Relaxed surfaces of Pd4InNi2 (Cmmm)

Miller indices refer to the conventional cell with roughly a = 3.9 Å, b = 25.7 Å, c = 3.9 Å. A slab's termination, or an adsorbate's site, needn't be the most stable one. Unless it was free, the lattice is the bulk crystal's, which may come from another functional.

A (010) slab (4 In, 8 Ni and 16 Pd atoms, net moment 0.2 μB), relaxed in PBEsol with the first 16 atoms held:
28
Lattice="3.9211 0 0 0 3.9165 0 0 0 37.9016" pbc="T T F"
Pd 1.961 0 11.875
Pd 0 1.958 11.871
In 0 0 13.91
Pd 1.961 1.958 13.888
Pd 1.961 0 15.916
Pd 0 1.958 15.916
In 0 0 17.922
Pd 1.961 1.958 17.944
Pd 1.961 0 19.958
Pd 0 1.958 19.961
Ni 0 0 21.622
Ni 1.961 1.958 21.639
Ni 1.961 0 22.98
Ni 0 1.958 22.997
Pd 0 0 24.658
Pd 1.961 1.958 24.662
Pd 0 0 7.218
Pd 1.961 1.958 7.216
Ni 1.961 0 8.847
Ni 0 1.958 8.847
Ni 0 0 10.207
Ni 1.961 1.958 10.184
Pd 1.961 0 26.69
In 0 1.958 26.684
Pd 0 0 28.699
Pd 1.961 1.958 28.697
Pd 1.961 0 30.668
In 0 1.958 30.705

A (010) slab (4 In, 8 Ni and 16 Pd atoms, net moment 0.2 μB), relaxed in PBEsol with the first 16 atoms held:
28
Lattice="3.9211 0 0 0 3.9165 0 0 0 37.9088" pbc="T T F"
Ni 1.961 0 12.893
Ni 0 1.958 12.876
Ni 1.961 1.958 14.234
Ni 0 0 14.251
Pd 1.961 0 15.916
Pd 0 1.958 15.912
Pd 1.961 1.958 17.93
In 0 0 17.951
Pd 1.961 0 19.958
Pd 0 1.958 19.958
In 0 0 21.964
Pd 1.961 1.958 21.986
Pd 1.961 0 23.999
Pd 0 1.958 24.003
Ni 0 0 25.664
Ni 1.961 1.958 25.681
Pd 0 0 7.233
Pd 1.961 1.958 7.234
Pd 1.961 0 9.202
In 0 1.958 9.169
Pd 0 0 11.214
Pd 1.961 1.958 11.211
Ni 1.961 0 27.031
Ni 0 1.958 27.021
Pd 0 0 28.7
Pd 1.961 1.958 28.704
Pd 1.961 0 30.676
In 0 1.958 30.729
